Relaxed crystal structures

Y2MgH8 (I4/mmm), relaxed in r2SCAN+rVV10:
{"group": "I4/mmm", "cell": {"a": 3.389, "c": 16.498}, "sites": [["Mg", "2a", 0, 0, 0], ["Y", "4e", 0, 0, 0.3391], ["H", "8g", 0, 0.5, 0.0707], ["H", "4d", 0, 0.5, 0.25], ["H", "4e", 0, 0, 0.1596]]}

MgAl2H8 (P2), relaxed in r2SCAN+rVV10:
{"group": "P2", "cell": {"a": 4.178, "b": 5.538, "c": 4.291, "beta": 89.47}, "sites": [["Al", "1a", 0, 0.17, 0], ["Mg", "1c", 0.5, 0.7612, 0], ["Al", "1d", 0.5, 0.3926, 0.5], ["H", "2e", 0.2213, 0.396, 0.1898], ["H", "2e", 0.7116, 0.6108, 0.3157], ["H", "2e", 0.2791, 0.1737, 0.6919], ["H", "2e", 0.7944, 0.9559, 0.8089]]}

MgGaAlH8 (P2), relaxed in r2SCAN+rVV10:
{"group": "P2", "cell": {"a": 4.41, "b": 5.718, "c": 4.306, "beta": 91.26}, "sites": [["Mg", "1a", 0, 0.1, 0], ["Ga", "1c", 0.5, 0.6817, 0], ["Al", "1d", 0.5, 0.2787, 0.5], ["H", "2e", 0.199, 0.3165, 0.2623], ["H", "2e", 0.6695, 0.5254, 0.2659], ["H", "2e", 0.3155, 0.0846, 0.7153], ["H", "2e", 0.7605, 0.82, 0.8276]]}

ScMgAlH8 (P2), relaxed in r2SCAN:
{"group": "P2", "cell": {"a": 4.753, "b": 4.858, "c": 4.415, "beta": 85.53}, "sites": [["Mg", "1a", 0, 0.1, 0], ["Sc", "1c", 0.5, 0.6682, 0], ["Al", "1d", 0.5, 0.2464, 0.5], ["H", "2e", 0.2824, 0.3279, 0.202], ["H", "2e", 0.7131, 0.4878, 0.3091], ["H", "2e", 0.3375, -0.0042, 0.7229], ["H", "2e", 0.8257, 0.8244, 0.7903]]}

MgAl2H8 (C2/m), relaxed in r2SCAN:
{"group": "C2/m", "cell": {"a": 8.808, "b": 5.426, "c": 4.421, "beta": 85.01}, "sites": [["Mg", "2a", 0, 0, 0], ["Al", "4f", 0.25, 0.25, 0.5], ["H", "4i", 0.161, 0, 0.3067], ["H", "4i", 0.3359, 0, 0.6603], ["H", "8j", 0.1088, 0.2443, 0.7748]]}

MgAl2H8 (C2/m), relaxed in r2SCAN+rVV10:
{"group": "C2/m", "cell": {"a": 8.755, "b": 5.418, "c": 4.394, "beta": 85.29}, "sites": [["Mg", "2a", 0, 0, 0], ["Al", "4f", 0.25, 0.25, 0.5], ["H", "4i", 0.1604, 0, 0.3065], ["H", "4i", 0.3366, 0, 0.6632], ["H", "8j", 0.1083, 0.2461, 0.7759]]}

MgAl2H8 (Immm), relaxed in r2SCAN:
{"group": "Immm", "cell": {"a": 6.438, "b": 5.927, "c": 5.41}, "sites": [["Mg", "2a", 0, 0, 0], ["Al", "4j", 0.5, 0, 0.259], ["H", "4e", 0.3225, 0, 0], ["H", "4f", 0.1791, 0.5, 0], ["H", "8l", 0, 0.2193, 0.2515]]}

MgAl2H8 (Cmmm), relaxed in r2SCAN:
{"group": "Cmmm", "cell": {"a": 6.433, "b": 5.955, "c": 5.427}, "sites": [["Mg", "2a", 0, 0, 0], ["Al", "4l", 0, 0.5, 0.2598], ["H", "4g", 0.3213, 0, 0], ["H", "4h", 0.3211, 0, 0.5], ["H", "8n", 0, 0.2214, 0.2444]]}

MgAlH4(BH4) (P2), relaxed in r2SCAN+rVV10:
{"group": "P2", "cell": {"a": 4.177, "b": 5.589, "c": 4.216, "beta": 94.25}, "sites": [["Mg", "1a", 0, 0.1, 0], ["B", "1c", 0.5, 0.6895, 0], ["Al", "1d", 0.5, 0.305, 0.5], ["H", "2e", 0.1747, 0.3497, 0.2705], ["H", "2e", 0.649, 0.5661, 0.2057], ["H", "2e", 0.3188, 0.1064, 0.718], ["H", "2e", 0.699, 0.8091, 0.8683]]}
